Relaxed crystal structures

Mn3Pt7 (C2/m), relaxed in r2SCAN:
{"group": "C2/m", "cell": {"a": 14.166, "b": 3.912, "c": 5.52, "beta": 101.98}, "sites": [["Mn", "2a", 0, 0, 0], ["Mn", "4i", 0.1981, 0, 0.6058], ["Pt", "2c", 0, 0, 0.5], ["Pt", "4i", 0.2011, 0, 0.1065], ["Pt", "4i", 0.3966, 0, 0.6949], ["Pt", "4i", 0.4007, 0, 0.1978]]}
